Relaxed structures: amorphous SiO2/HfO2 with an oxide layer of 75% Yb and 25% Ca

Each slab has the added oxide between SiO2 below and HfO2 above. Learned potentials melted, quenched and relaxed it. DFT then relaxed only its middle, for up to 12 steps.

A slab (Ca2Hf24O107Si24Yb6), relaxed in r2SCAN:
163
Lattice="10.5 0 0 0 10.5 0 0 0 29" pbc="T T F"
O 6.786 10.088 5.245
O 9.535 0.22 5.45
O 4.285 0.281 5.438
O 1.712 0.873 5.373
O 4.627 8.132 5.504
O 7.779 2.079 5.804
O 3.583 2.873 5.797
O 4.343 5.45 5.752
O 2.183 6.984 5.819
Si 5.308 9.598 5.855
Si 8.001 0.454 5.983
Si 3.167 1.306 6.005
O 9.868 6.897 6.129
Si 0.483 0.132 6.185
Si 3.774 6.914 6.216
O 8.024 4.979 6.396
O 0.832 9.074 6.458
Si 4.42 4.039 6.579
Si 0.841 7.464 6.607
Si 7.532 3.424 6.728
O 5.934 3.531 6.786
Si 8.569 6.41 7.018
O 7.524 7.674 7.26
O 5.565 9.463 7.452
O 7.997 10.326 7.512
O 0.487 0.898 7.631
O 3.092 1.121 7.611
O 3.866 6.94 7.86
Si 7.041 9.083 8.014
O 8.294 2.97 8.079
O 3.903 4.361 8.094
O 1.005 6.893 8.131
O 9.058 6.115 8.529
Si 1.804 0.98 8.576
Si 3.947 5.738 8.967
Si 0.008 6.049 9.197
O 2.069 10.032 9.261
O 10.418 4.375 9.442
Si 9.103 3.325 9.498
O 6.768 9.117 9.588
O 1.722 2.145 9.686
O 5.263 6.063 9.866
O 2.733 5.542 10.048
O 9.72 1.951 10.357
O 7.889 3.793 10.449
O 10.484 6.925 10.569
Si 2.561 9.768 10.792
O 4.201 9.831 10.767
Si 5.825 9.476 10.915
Si 0.818 1.786 10.987
O 2.119 8.283 11.236
Si 5.547 6.51 11.428
O 1.392 0.295 11.487
O 6.58 0.165 11.653
Si 2.937 5.417 11.66
O 5.967 8.035 11.663
Si 0.927 7.374 11.807
Si 7.699 4.3 12.014
O 6.593 5.485 12.051
O 4.107 6.387 12.173
Yb 8.182 1.182 12.339
O 0.803 2.574 12.336
O 3.208 3.956 12.25
O 1.535 5.926 12.32
O 9.097 4.843 12.508
O 7.171 2.982 12.832
O 0.379 8.057 13.17
Yb 0.245 4.212 13.578
O 8.885 10.292 13.738
O 2.929 10.195 13.761
Si 3.421 3.751 13.877
Ca 0.725 0.435 13.993
O 3.81 2.205 14
O 9.699 2.625 14.441
O 4.65 4.621 14.497
O 2.172 4.367 14.71
O 10.26 6.011 14.705
Si 0.504 7.445 14.712
Si 3.403 0.772 14.824
Ca 5.948 2.776 14.826
O 1.967 7.362 15.385
Hf 8.457 9.706 15.598
O 4.77 0.67 15.705
O 7.34 1.037 15.664
O 2.063 1.159 15.665
O 10.126 8.373 15.733
Yb 3.517 5.936 15.793
O 7.388 7.928 15.923
O 7.597 4.156 16.023
Yb 8.534 6.115 15.976
Hf 8.875 2.325 16.151
O 9.845 0.482 16.354
O 5.185 2.784 17.336
O 5.07 6.201 17.347
Hf 5.925 0.768 17.35
Yb 1.228 1.003 17.629
O 10.223 2.913 17.561
O 10.216 5.902 17.554
O 5.039 9.414 17.608
O 2.422 5.9 17.659
Yb 1.164 7.775 17.716
O 7.59 9.772 17.676
O 2.352 2.855 17.847
O 2.222 9.594 17.769
O 7.607 2.416 17.904
O 7.578 6.109 17.908
Hf 6.471 4.239 17.982
Hf 6.338 7.896 17.953
Hf 1.054 4.381 18.236
O 9.996 8.056 19.012
O 10.101 0.776 19.138
O 4.853 0.896 19.091
Hf 3.765 2.618 19.223
Hf 3.638 9.61 19.189
O 4.915 4.393 19.331
Hf 3.779 6.127 19.274
Hf 9.04 6.181 19.297
Hf 8.821 9.752 19.331
Hf 8.999 2.519 19.362
O 4.907 7.797 19.442
O 2.37 7.763 19.644
O 2.446 0.908 19.706
O 7.635 4.311 19.681
O 10.156 4.4 19.657
O 7.569 7.928 19.688
O 2.378 4.462 19.792
O 7.676 0.882 19.856
O 3.54 2.632 21.377
O 8.791 2.628 21.373
O 3.541 6.13 21.375
O 8.79 6.127 21.374
O 3.54 9.629 21.376
O 8.789 9.626 21.374
O 1.012 2.628 21.572
O 6.263 2.627 21.571
O 1.012 6.129 21.571
O 6.261 6.127 21.569
O 1.012 9.63 21.571
O 6.261 9.627 21.569
Hf 2.124 0.879 21.86
Hf 7.374 0.877 21.856
Hf 2.125 4.38 21.86
Hf 7.375 4.377 21.856
Hf 2.126 7.88 21.859
Hf 7.374 7.878 21.856
Hf 4.789 2.627 22.961
Hf 10.037 2.627 22.96
Hf 4.788 6.127 22.96
Hf 10.037 6.127 22.959
Hf 4.788 9.627 22.961
Hf 10.038 9.626 22.96
O 3.491 0.881 23.334
O 8.74 0.88 23.331
O 3.491 4.384 23.335
O 8.741 4.379 23.332
O 3.491 7.88 23.335
O 8.74 7.878 23.331
O 0.683 0.877 23.384
O 5.933 0.877 23.382
O 0.681 4.378 23.382
O 5.933 4.376 23.382
O 0.683 7.878 23.384
O 5.934 7.877 23.38

A slab (Ca2Hf24O107Si24Yb6), relaxed in r2SCAN:
163
Lattice="10.5 0 0 0 10.5 0 0 0 29" pbc="T T F"
O 10.209 9.089 5.304
O 7.659 10.104 5.294
O 9.969 1.146 5.391
O 5.818 1.536 5.409
O 5.078 9.391 5.369
O 4.571 6.675 5.485
O 2.568 8.235 5.504
O 1.618 2.688 5.654
Si 9.177 10.267 5.824
Si 6.171 0 5.87
O 4.926 4.071 5.856
O 2.42 5.132 5.896
O 7.561 3.459 6.044
Si 4.148 8.184 5.958
Si 1.2 8.951 6.018
O 1.77 10.483 6.03
Si 0.911 1.338 6.16
Si 6.017 2.934 6.248
Si 4.015 5.354 6.273
Si 1.333 4.062 6.489
O 10.188 4.301 6.496
Si 8.727 3.839 7.133
O 0.701 8.116 7.322
O 6.209 0.022 7.5
O 9.097 10.41 7.465
O 4.386 8.223 7.581
O 0.667 1.459 7.76
O 5.759 2.565 7.819
O 4.184 5.686 7.882
O 1.819 3.884 8.011
O 8.077 5.046 7.994
O 8.884 2.545 8.106
Si 9.695 1.157 8.35
Si 5.887 1.155 8.61
Si 4.749 7.035 8.642
O 6.361 6.863 8.851
O 9.467 7.275 8.905
Si 0.97 7.788 8.857
Si 8.053 6.389 8.956
O 1.639 6.422 9.424
O 4.6 0.652 9.476
Si 1.896 3.58 9.605
O 7.077 1.339 9.659
O 9.595 0.742 9.903
O 2.459 2.082 9.86
O 1.701 8.717 9.962
O 4.052 7.352 10.06
O 0.386 3.699 10.214
O 8.053 5.824 10.486
Si 3.753 1.437 10.626
O 2.877 4.499 10.604
Si 2.523 7.312 10.551
Si 8.264 1.275 10.702
O 4.747 2.705 11.019
O 8.726 2.684 11.353
Si 10.133 3.421 11.629
Si 4.1 4.051 11.634
O 5.137 5.269 11.816
O 7.748 0.315 11.881
Si 8.674 6.105 11.91
O 3.27 0.716 11.994
O 2.35 7.092 12.116
O 9.604 7.442 12.087
O 9.736 4.894 12.295
O 0.688 2.818 12.699
O 7.408 6.124 12.943
O 3.446 3.683 13.099
Si 5.739 6.085 13.112
O 4.96 7.481 13.338
O 9.697 9.904 13.287
Si 8.305 0.269 13.388
Ca 1.437 5.101 13.399
Si 9.887 8.294 13.451
Yb 2.325 1.751 13.616
Yb 3.074 8.326 13.8
O 8.562 1.715 14.064
O 0.831 8.018 14.14
O 5.683 5.125 14.427
O 8.717 7.813 14.445
O 7.196 10.138 14.424
O 2.695 10.428 15.1
O 0.002 5.3 15.23
O 2.254 3.182 15.264
O 5.598 2.157 15.412
Yb 4.385 3.809 15.368
Ca 8.009 5.543 15.358
O 2.932 6.902 15.401
Hf 7.433 1.669 15.714
O 6.279 7.323 15.93
Hf 7.647 8.718 15.86
Yb 0.741 7.075 16.168
O 8.572 3.253 16.37
Yb 0.624 3.726 16.459
O 8.383 0.054 16.605
Hf 4.5 6.913 16.683
O 9.05 7.453 16.8
O 4.947 4.991 17.115
Hf 2.743 10.341 17.098
O 4.158 8.889 17.221
O 1.545 5.456 17.478
O 1.524 1.528 17.582
O 1.37 8.892 17.554
O 6.896 1.813 17.933
O 7.006 8.822 17.972
O 7.555 5.3 18.102
Hf 8.3 3.378 18.385
Hf 8.093 0.053 18.575
O 10.238 3.849 18.564
Hf 8.293 7.218 18.648
O 4.187 0.484 18.702
O 4.589 6.871 18.753
O 9.319 1.569 19.051
Hf 5.633 5.196 19.167
O 9.293 9.101 19.187
O 4.515 3.563 19.341
O 10.077 6.695 19.268
Yb 5.233 8.874 19.266
Hf 0.775 1.846 19.379
Hf 1.057 5.308 19.384
Hf 5.411 1.86 19.463
Hf 0.702 8.627 19.467
O 7 3.493 19.941
O 1.47 10.481 19.913
O 6.658 0.082 19.965
O 1.766 3.488 19.991
O 6.83 6.984 19.987
O 1.919 7.078 19.973
O 0.405 1.763 21.579
O 5.655 1.766 21.583
O 0.41 5.266 21.581
O 5.659 5.264 21.582
O 0.408 8.768 21.582
O 5.658 8.767 21.583
O 2.933 1.765 21.781
O 8.184 1.764 21.778
O 2.937 5.263 21.779
O 8.186 5.265 21.776
O 2.936 8.765 21.779
O 8.185 8.765 21.786
Hf 1.823 0.014 22.064
Hf 7.073 0.014 22.068
Hf 1.823 3.515 22.066
Hf 7.072 3.514 22.065
Hf 1.825 7.014 22.065
Hf 7.074 7.014 22.067
Hf 4.408 1.764 23.17
Hf 9.66 1.763 23.166
Hf 4.411 5.263 23.169
Hf 9.659 5.263 23.167
Hf 4.41 8.765 23.168
Hf 9.662 8.763 23.17
O 0.458 0.015 23.539
O 5.706 0.016 23.541
O 0.455 3.514 23.536
O 5.706 3.513 23.539
O 0.457 7.016 23.538
O 5.707 7.013 23.54
O 3.265 0.015 23.592
O 8.517 0.016 23.594
O 3.264 3.515 23.594
O 8.514 3.514 23.589
O 3.266 7.015 23.591
O 8.516 7.012 23.593

A slab (Ca2Hf24O107Si24Yb6), relaxed in r2SCAN:
163
Lattice="10.5 0 0 0 10.5 0 0 0 29" pbc="T T F"
O 7.376 3.233 5.059
O 6.539 0.26 5.467
Si 7.037 1.801 5.844
O 9.09 5.178 5.959
O 6.461 5.6 6.013
Si 7.638 4.477 6.1
O 8.537 1.467 6.372
O 10.352 9.984 6.428
O 4.227 7.091 6.473
O 6.605 8.215 6.532
O 5.668 2.308 6.584
O 0.634 2.072 6.652
O 10.481 7.232 6.687
Si 6.073 9.755 6.684
Si 5.798 6.813 6.842
O 4.453 9.65 6.821
Si 9.944 0.983 6.958
O 3.15 3.108 7.049
O 2.06 8.692 6.954
O 0.946 4.693 7.061
Si 10.15 5.696 7.084
Si 0.469 8.68 7.204
Si 3.575 8.362 7.291
Si 1.544 3.213 7.39
O 7.687 3.846 7.598
Si 4.573 2.698 7.71
O 6.627 10.364 8.099
O 5.784 6.479 8.449
O 9.738 0.863 8.559
O 5.279 3.87 8.624
O 9.519 5.755 8.578
O 4.537 1.378 8.666
O 0.088 8.867 8.786
O 3.736 7.984 8.88
O 1.504 2.949 8.978
Si 6.876 3.673 8.982
Si 5.978 0.838 9.231
O 6.95 2.116 9.485
Si 0.053 10.325 9.521
Si 4.793 6.991 9.641
O 1.563 0.406 9.67
O 7.536 4.738 10.017
Si 9.005 5.471 10.09
Si 1.768 1.936 10.234
O 5.544 10.48 10.48
O 4.022 5.916 10.586
O 5.712 7.85 10.7
O 8.964 6.906 10.869
O 9.841 10.178 10.953
O 3.08 2.115 11.098
O 9.939 4.524 11.063
O 0.474 2.146 11.216
Si 5.774 9.252 11.443
Si 9.8 3.051 11.815
O 8.334 2.535 11.874
Si 3.976 5.289 12.123
O 0.85 6.928 12.242
Si 9.75 7.193 12.271
O 5.037 4.101 12.364
O 7.016 9.723 12.401
Si 10.379 10.011 12.474
O 1.428 9.69 12.613
O 2.566 4.611 12.661
O 4.692 9.443 12.715
O 9.489 8.682 12.939
Yb 3.528 2.544 13.057
Yb 2.721 8.18 13.134
Ca 6.88 3.257 13.219
O 4.252 6.545 13.151
O 9.992 0.666 13.543
O 10.298 3.254 13.459
O 9.167 6.237 13.453
Si 5.947 10.355 13.527
O 5.5 1.398 13.559
Yb 0.7 5.317 13.698
O 1.897 1.896 14.232
Si 0.311 1.858 14.317
O 1.936 6.688 14.702
Ca 8.2 7.973 14.769
O 6.497 9.733 14.897
O 3.309 8.853 15.081
O 4.103 3.819 15.183
Yb 4.026 6.001 15.268
O 6.999 3.543 15.638
O 10.27 1.785 15.845
O 9.568 4.843 15.975
O 5.878 6.999 16.099
O 9.987 7.567 16.185
Yb 1.612 8.227 16.252
Yb 5 9.219 16.285
O 4.431 1.005 16.474
Hf 5.126 2.935 16.508
Si 8.303 4.003 16.503
O 3.072 6.83 16.982
O 8.569 2.805 17.561
O 5.227 4.709 17.631
O 1.116 10.281 17.65
O 7.914 5.101 17.741
Hf 9.812 6.301 17.651
Hf 10.003 1.293 17.756
O 8.526 10.466 17.781
Hf 2.941 0.931 17.933
O 3.583 9.449 17.897
Hf 6.35 6.55 18.03
O 1.024 5.139 18.085
O 6.166 8.643 18.156
O 1.389 2.24 18.274
O 3.995 2.616 18.313
O 0.839 7.625 18.42
O 8.314 7.432 18.606
Hf 2.587 6.441 18.791
O 4.675 6.886 19.112
Hf 7.96 9.351 19.25
O 6.437 2.667 19.487
Hf 0.888 3.743 19.522
Hf 8.118 3.69 19.509
Hf 4.92 3.904 19.53
Hf 4.593 8.894 19.549
Hf 1.213 9.285 19.519
O 9.777 2.45 19.624
O 2.828 0.13 19.919
O 9.773 5.042 19.929
O 2.857 4.761 19.95
O 6.502 5.204 19.965
O 2.724 7.991 20.05
O 9.889 10.039 19.958
O 6.261 10.143 20.055
O 1.104 3.88 21.631
O 4.598 3.88 21.63
O 8.101 3.885 21.625
O 1.099 9.131 21.628
O 4.607 9.132 21.626
O 8.097 9.133 21.628
O 1.1 1.156 21.828
O 4.603 1.156 21.822
O 8.101 1.161 21.812
O 1.103 6.405 21.823
O 4.601 6.408 21.82
O 8.1 6.408 21.821
Hf 2.85 0.043 22.111
Hf 6.353 0.041 22.11
Hf 9.848 0.043 22.112
Hf 2.852 5.291 22.116
Hf 6.35 5.293 22.111
Hf 9.851 5.294 22.111
Hf 1.101 2.629 23.215
Hf 4.603 2.625 23.213
Hf 8.101 2.627 23.207
Hf 1.101 7.877 23.211
Hf 4.602 7.877 23.211
Hf 8.1 7.878 23.212
O 2.853 1.478 23.639
O 6.355 1.476 23.636
O 9.846 1.479 23.638
O 2.85 3.919 23.589
O 6.349 3.918 23.581
O 9.849 3.921 23.582
O 2.853 6.729 23.639
O 6.349 6.727 23.638
O 9.851 6.729 23.637
O 2.851 9.17 23.58
O 6.35 9.169 23.586
O 9.846 9.17 23.583

A slab (Ca2Hf24O107Si24Yb6), relaxed in r2SCAN:
163
Lattice="10.5 0 0 0 10.5 0 0 0 29" pbc="T T F"
O 6.931 1.698 5.215
O 6.355 4.455 5.444
O 7.755 9.486 5.439
O 8.863 3.273 5.564
O 6.727 7.056 5.714
O 9.401 7.14 5.802
Si 7.271 3.165 5.859
Si 6.895 0.259 6.016
O 5.298 10.439 6.018
O 0.881 2.665 6.052
O 4.234 6.1 6.129
Si 8.002 7.991 6.1
Si 5.842 5.8 6.259
O 1.516 6.285 6.267
O 3.029 1.208 6.636
Si 10.006 3.238 6.701
O 3.01 3.944 6.659
Si 10.464 6.344 6.808
Si 2.876 5.554 6.852
Si 2.219 2.569 6.97
O 10.113 4.796 7.147
Si 4.367 0.51 7.222
O 7.133 3.147 7.471
O 7.339 0.576 7.575
O 8.03 8.326 7.685
O 6.109 5.636 7.847
O 9.803 2.257 8.019
O 5.075 1.674 8.124
O 10.271 7.116 8.232
O 4.183 9.731 8.184
Si 6.678 1.872 8.342
O 2.779 5.827 8.452
O 1.304 0.036 8.572
O 1.797 2.549 8.55
Si 0.582 1.533 8.858
Si 8.895 7.682 8.89
Si 2.735 9.803 9.102
Si 6.173 6.274 9.35
O 7.748 6.647 9.442
O 4.851 7.242 9.354
O 2.429 8.268 9.469
Si 3.269 6.866 9.657
O 7.02 1.979 9.862
O 9.352 8.313 10.3
O 3.118 0.16 10.41
O 0.269 1.684 10.403
O 5.965 5.603 10.86
O 3.061 6.425 11.217
Si 6.803 1.51 11.385
O 7.764 0.164 11.556
O 5.159 1.336 11.653
Si 3.639 0.703 11.838
Si 9.2 7.588 11.775
Si 0.715 1.998 11.916
O 10.189 6.291 11.96
O 2.388 1.853 12.211
O 0.33 3.551 12.241
O 7.754 7.028 12.188
O 7.43 2.654 12.265
Si 6.27 6.401 12.296
O 10.326 0.868 12.661
O 9.511 8.891 12.7
Si 8.97 10.436 12.668
O 5.325 7.618 12.791
Ca 3.422 4.594 12.926
O 3.743 10.017 12.9
Si 10.446 4.995 12.97
Yb 3.246 7.916 12.957
O 6.062 5.273 13.472
O 1.32 5.356 13.744
O 8.211 0.274 14.033
Yb 7.292 3.544 14.048
O 9.171 4.869 13.98
O 3.571 6.277 14.443
O 5.66 2.035 14.603
O 1.854 8.306 14.592
Ca 5.828 10.2 14.593
O 2.37 0.363 15.313
O 0.06 2.058 15.257
O 3.596 3.323 15.264
Yb 5.441 6.465 15.478
Hf 1.899 6.136 15.646
Hf 1.912 2.255 15.678
O 7.365 7.299 15.662
Si 1.56 9.504 15.652
Hf 8.985 0.864 15.794
O 7.979 2.576 15.751
Si 5.062 2.868 15.848
Yb 9.023 6.038 15.891
O 4.786 8.597 15.996
O 5.933 4.267 16.114
O 10.467 9.81 16.056
O 1.292 4.348 16.317
O 0.277 7.054 16.315
O 7.376 10.15 16.348
O 2.006 8.969 17.159
O 5.286 2.055 17.315
O 2.832 6.574 17.412
Hf 7.169 8.517 17.428
O 8.913 4.636 17.515
O 1.845 2.009 17.607
O 9.167 1.773 17.743
Yb 7.335 3.118 17.703
O 5.586 6.92 17.687
O 8.825 7.201 17.775
Hf 3.959 8.462 17.819
Yb 0.158 3.41 17.884
Hf 0.003 8.521 17.945
O 8.72 9.505 18.447
O 5.767 9.499 18.528
O 3.516 10.241 18.789
Hf 5.279 0.878 19.123
O 0.505 10.162 19.114
Hf 2.048 0.968 19.291
O 7.121 4.673 19.274
O 3.827 4.811 19.343
O 0.41 4.967 19.258
Hf 2.232 5.918 19.285
Hf 8.866 5.888 19.269
Hf 9.208 0.677 19.362
Hf 5.522 5.872 19.38
O 7.201 1.675 19.526
O 0.346 7.443 19.61
O 3.756 7.418 19.72
O 3.768 2.022 19.815
O 0.248 2.119 19.792
O 7.267 7.204 19.799
O 2.017 0.908 21.388
O 5.52 0.908 21.387
O 9.015 0.902 21.385
O 2.011 6.157 21.385
O 5.518 6.159 21.383
O 9.02 6.152 21.383
O 2.018 3.433 21.576
O 5.517 3.434 21.573
O 9.017 3.428 21.579
O 2.017 8.683 21.577
O 5.517 8.685 21.574
O 9.019 8.679 21.576
Hf 0.268 2.314 21.868
Hf 3.767 2.317 21.868
Hf 7.266 2.315 21.869
Hf 0.267 7.563 21.869
Hf 3.766 7.569 21.866
Hf 7.266 7.566 21.864
Hf 2.017 4.901 22.967
Hf 5.517 4.902 22.964
Hf 9.017 4.9 22.968
Hf 9.017 10.148 22.968
Hf 2.018 10.15 22.969
Hf 5.518 10.151 22.968
O 0.265 0.94 23.339
O 3.767 0.942 23.339
O 7.268 0.942 23.343
O 0.264 6.19 23.344
O 3.765 6.193 23.335
O 7.266 6.193 23.335
O 0.268 3.749 23.394
O 3.768 3.752 23.394
O 7.264 3.752 23.394
O 0.268 8.999 23.395
O 3.768 9.001 23.395
O 7.266 9 23.391

A slab (Ca2Hf24O107Si24Yb6), relaxed in r2SCAN:
163
Lattice="10.5 0 0 0 10.5 0 0 0 29" pbc="T T F"
O 0.493 5.216 5.323
O 2.573 7.153 5.511
O 10.473 7.84 5.766
O 10.097 2.412 5.926
Si 1.056 6.641 5.948
O 5.292 7.533 6.03
O 3.752 9.564 6.063
O 7.954 8.522 6.176
Si 0.107 3.94 6.315
O 7.368 5.939 6.391
Si 3.743 7.962 6.363
O 5.491 1.182 6.529
Si 6.806 7.455 6.646
Si 9.496 8.738 6.718
O 10.063 10.273 6.653
O 2.925 1.389 6.802
Si 4.159 0.345 6.955
Si 9.605 1.288 7.035
O 1.523 3.655 7.019
O 8.011 1.134 7.063
O 6.892 3.44 7.183
O 9.396 4.462 7.253
Si 7.82 4.749 7.416
Si 6.64 1.864 7.46
O 1.114 6.364 7.54
Si 2.595 2.684 7.692
O 3.295 7.754 7.927
O 3.906 3.559 8.012
O 6.683 7.696 8.258
O 9.544 8.254 8.279
O 10.08 1.79 8.529
O 5.128 5.672 8.48
O 4.412 10.347 8.491
Si 2.109 6.927 8.672
O 7.615 5.301 8.934
O 6.284 1.548 9.026
O 2.072 2.208 9.129
Si 4.027 4.717 9.133
Si 6.416 6.373 9.142
O 2.728 5.63 9.436
O 1.339 7.97 9.596
Si 5.217 0.54 9.715
Si 0.527 2.43 9.672
Si 10.215 7.934 9.743
O 0.223 3.993 9.855
O 9.833 6.437 10.193
O 4.563 4.052 10.49
O 4.185 1.362 10.667
O 6.163 6.751 10.663
O 5.926 9.975 10.719
Si 10.322 5.096 10.99
O 9.934 8.956 10.982
O 0.215 1.725 11.108
O 8.979 4.521 11.715
Si 4.991 4.068 12.019
O 0.989 5.329 12.039
Si 3.756 1.418 12.213
Si 5.891 6.726 12.237
O 6.552 3.763 12.295
Si 5.882 9.776 12.334
Si 0.098 8.878 12.495
O 2.231 1.133 12.564
Si 0.605 1.388 12.632
O 4.763 5.583 12.6
O 1.671 8.475 12.56
O 5.428 8.21 12.672
O 4.201 2.879 12.82
Si 7.844 4.651 12.809
O 4.518 0.124 12.893
O 7.268 6.226 12.951
O 0.033 10.419 13.149
O 7.074 10.261 13.221
O 9.918 7.805 13.467
Yb 1.267 6.503 13.744
O 0.234 2.242 13.93
Yb 3.073 9.124 14.133
O 8.185 4.186 14.28
O 3.253 7.076 14.519
O 0.091 5.599 15.172
Ca 8.613 6.978 15.164
Ca 6.098 3.748 15.327
Yb 6.479 10.47 15.299
O 4.732 9.283 15.399
Hf 0.719 0.594 15.487
Yb 9.856 3.7 15.579
O 1.558 9.178 15.639
O 2.424 1.355 15.665
O 7.132 1.917 15.843
O 6.596 5.813 15.937
Yb 4.937 7.269 15.883
O 7.467 8.814 15.941
O 10.356 1.902 16.602
O 8.534 3.884 17.411
O 3.367 7.137 17.436
O 3.336 4.017 17.497
O 6.048 0.21 17.596
Yb 1.981 2.262 17.622
O 0.727 4.093 17.554
O 8.538 7.165 17.629
O 1.012 0.095 17.661
O 8.56 0.212 17.691
O 6.037 3.717 17.668
O 0.793 7.171 17.663
Hf 1.937 8.807 17.707
Hf 7.408 1.981 17.844
O 5.979 7.373 17.817
Hf 7.271 5.523 17.936
Hf 2.098 5.544 18.027
Hf 7.464 8.974 17.975
O 3.667 1.881 18.933
O 3.609 9.208 18.858
Hf 10.035 0.326 19.113
Hf 4.649 3.752 19.097
Hf 9.934 3.787 19.128
Hf 4.856 0.298 19.197
Hf 9.929 7.211 19.183
Hf 4.621 7.33 19.222
O 8.854 2.079 19.3
O 8.795 5.463 19.416
O 8.928 8.983 19.399
O 3.536 5.569 19.478
O 6.135 1.996 19.589
O 0.841 2.071 19.551
O 6.038 5.515 19.573
O 0.931 8.928 19.561
O 0.856 5.52 19.651
O 6.095 9.044 19.657
O 10.21 0.27 21.25
O 10.211 3.771 21.246
O 10.208 7.27 21.247
O 4.959 0.273 21.254
O 4.959 3.776 21.256
O 4.958 7.272 21.256
O 7.489 0.269 21.44
O 2.24 3.768 21.45
O 7.489 3.769 21.441
O 7.486 7.267 21.448
O 2.239 0.269 21.453
O 2.239 7.271 21.451
Hf 1.126 2.019 21.735
Hf 6.374 2.018 21.731
Hf 1.127 5.519 21.732
Hf 6.372 5.517 21.739
Hf 1.125 9.018 21.735
Hf 6.374 9.019 21.733
Hf 3.713 0.269 22.841
Hf 8.96 0.267 22.832
Hf 3.712 3.769 22.842
Hf 8.962 3.766 22.831
Hf 3.712 7.269 22.843
Hf 8.963 7.265 22.832
O 5.009 2.022 23.208
O 10.257 2.022 23.206
O 5.009 5.52 23.218
O 10.258 5.516 23.203
O 5.011 9.021 23.212
O 10.258 9.015 23.206
O 2.567 2.019 23.267
O 7.816 2.017 23.255
O 2.566 5.52 23.262
O 7.817 5.515 23.261
O 2.568 9.02 23.266
O 7.817 9.02 23.255

A slab (Ca2Hf24O107Si24Yb6), relaxed in r2SCAN:
163
Lattice="10.5 0 0 0 10.5 0 0 0 29" pbc="T T F"
O 1.396 0.926 5.243
O 4.021 1.155 5.285
O 2.792 8.955 5.29
O 6.609 2.054 5.439
O 0.823 3.657 5.548
Si 2.76 0.124 5.703
O 9.337 1.757 5.69
O 4.261 6.503 5.74
O 4.731 3.863 5.813
Si 0.438 2.083 5.933
Si 5.057 2.26 5.971
O 1.676 6.366 6.138
Si 2.963 7.455 6.121
O 9.622 5.495 6.35
Si 7.914 2.068 6.444
Si 0.707 5.04 6.487
Si 5.08 5.308 6.538
O 6.716 5.609 6.551
O 8.079 3.522 7.148
Si 8.201 5.135 7.12
O 2.84 0.066 7.322
O 0.707 1.94 7.515
O 7.493 1.018 7.634
O 5.08 1.998 7.584
O 3.342 8.028 7.598
O 5.368 9.921 7.897
O 1.086 4.467 7.999
O 4.499 5.243 8.068
Si 3.788 9.513 8.091
Si 6.01 0.874 8.313
O 8.447 5.785 8.577
Si 0.792 3.009 8.718
O 9.744 2.652 9.38
O 2.054 2.441 9.558
Si 4.511 5.689 9.632
O 3.428 10.177 9.566
O 9.698 10.473 9.55
Si 8.786 1.33 9.741
O 5.954 6.41 9.705
O 6.971 0.897 9.765
Si 7.581 6.561 9.827
O 3.236 6.633 9.936
O 7.877 8.131 9.941
O 1.159 8.451 10.038
Si 2.763 1.068 10.196
O 4.419 4.391 10.63
Si 0.363 9.756 10.584
O 4.115 1.746 10.803
Si 2.071 7.307 10.897
O 1.432 0.472 10.973
O 7.885 5.849 11.28
O 1 6.112 11.277
O 8.695 1.418 11.393
O 6.522 3.015 11.354
Si 4.891 3.066 11.428
Yb 7.853 9.54 11.456
O 9.962 9.483 11.876
O 2.752 7.984 12.149
Si 7.488 2.147 12.355
O 0.617 3.885 12.791
Si 0.57 5.499 12.754
Si 8.074 6.491 12.762
O 6.601 0.856 12.86
O 7.81 8.084 12.873
O 4.556 2.954 13.01
Yb 10.37 1.861 13.148
O 9.637 6.228 13.158
O 8.386 2.846 13.437
O 1.861 1.442 13.807
O 1.634 6.016 13.847
O 7.181 5.837 13.978
Ca 2.787 3.966 14.136
Ca 10.024 8.652 14.083
O 4.404 5.859 14.168
Yb 2.97 7.567 14.248
Hf 5.162 1.442 14.304
O 9.539 0.373 14.398
O 3.978 10.408 14.396
O 1.625 9.289 14.495
Si 2.347 0.2 14.735
Si 5.779 5.811 14.935
O 4.211 2.565 15.693
O 6.54 1.548 15.755
O 6.183 4.491 15.797
O 10.087 5.242 15.871
O 1.595 3.377 15.97
O 6.079 7.045 15.992
O 9.107 7.893 16.042
Yb 8.522 0.828 16.103
Yb 8.181 5.916 16.239
O 2.305 0.661 16.299
O 9.417 2.786 16.41
Si 0.144 3.881 16.416
O 2.673 7.314 16.374
Hf 5.84 2.949 17.133
Hf 2.823 2.276 17.257
O 7.637 9.63 17.704
O 4.116 3.982 17.816
Yb 5.944 8.178 17.823
O 7.599 4.323 17.891
Hf 9.392 8.382 17.889
O 0.663 9.38 17.888
O 9.632 0.846 17.979
Hf 2.193 8.028 18.032
O 4.593 1.458 18.108
O 0.371 3.902 18.088
O 3.994 9.058 18.095
O 7.926 6.967 18.291
O 7.237 1.889 18.367
O 0.182 6.921 18.499
Hf 9.047 2.856 18.558
O 2.141 1.349 18.977
O 5.53 6.533 19.128
O 2.542 6.463 19.235
Hf 3.946 0.057 19.391
Hf 0.497 0.268 19.433
Hf 4.053 5.12 19.436
Hf 7.752 0.254 19.456
Hf 0.754 5.332 19.506
Hf 7.28 5.479 19.503
O 5.884 9.793 19.84
O 9.241 4.485 19.942
O 9.278 9.392 19.898
O 2.318 4.112 20.004
O 5.824 4.137 19.991
O 2.229 9.464 19.971
O 9.317 1.633 20.136
O 0.545 0.143 21.582
O 4.055 0.143 21.584
O 7.544 0.143 21.585
O 0.549 5.394 21.582
O 4.053 5.392 21.583
O 7.547 5.393 21.583
O 0.549 2.863 21.771
O 4.051 2.862 21.773
O 7.553 2.863 21.775
O 0.545 8.114 21.785
O 4.048 8.113 21.782
O 7.543 8.112 21.784
Hf 2.301 3.977 22.06
Hf 5.801 3.98 22.06
Hf 9.3 3.978 22.061
Hf 2.296 9.225 22.066
Hf 5.796 9.23 22.071
Hf 9.293 9.226 22.068
Hf 0.547 1.39 23.165
Hf 4.049 1.391 23.167
Hf 7.549 1.392 23.169
Hf 0.545 6.637 23.171
Hf 4.047 6.638 23.171
Hf 7.543 6.637 23.172
O 2.297 0.091 23.538
O 5.797 0.095 23.547
O 9.294 0.092 23.541
O 2.296 5.338 23.538
O 5.798 5.34 23.542
O 9.297 5.34 23.54
O 2.298 2.533 23.584
O 5.8 2.537 23.586
O 9.302 2.535 23.591
O 2.297 7.78 23.594
O 5.794 7.784 23.6
O 9.293 7.781 23.596
